Relaxed crystal structures

LiDyOF2 (Cmcm), relaxed in r2SCAN:
{"group": "Cmcm", "cell": {"a": 3.83, "b": 15.851, "c": 3.823}, "sites": [["Dy", "4c", 0, 0.1765, 0.25], ["Li", "4c", 0, 0.4499, 0.25], ["O", "4c", 0, 0.7444, 0.25], ["F", "4c", 0, 0.5702, 0.25], ["F", "4c", 0, 0.9129, 0.25]]}

LaDy5Al6O18 (Pmc21), relaxed in r2SCAN:
{"group": "Pmc2_1", "cell": {"a": 22.267, "b": 5.212, "c": 5.316}, "sites": [["La", "2a", 0, 0.7429, 0.0164], ["Dy", "4c", 0.1695, 0.7595, 0.9508], ["Dy", "4c", 0.3349, 0.7382, 0.0522], ["Dy", "2b", 0.5, 0.7616, 0.9483], ["Al", "4c", 0.0879, 0.2538, -0.0049], ["Al", "4c", 0.2526, 0.2489, 0.0004], ["Al", "4c", 0.4175, 0.2499, 0.0002], ["O", "2a", 0, 0.7999, 0.4934], ["O", "4c", 0.1707, 0.6696, 0.519], ["O", "4c", 0.335, 0.8353, 0.4784], ["O", "2b", 0.5, 0.6648, 0.5219], ["O", "4c", 0.0769, 0.4694, 0.278], ["O", "4c", 0.2671, 0.4569, 0.2934], ["O", "4c", 0.4027, 0.4578, 0.2927], ["O", "4c", 0.1, 0.0293, 0.7171], ["O", "4c", 0.2376, 0.0427, 0.7073], ["O", "4c", 0.4323, 0.0422, 0.7077]]}
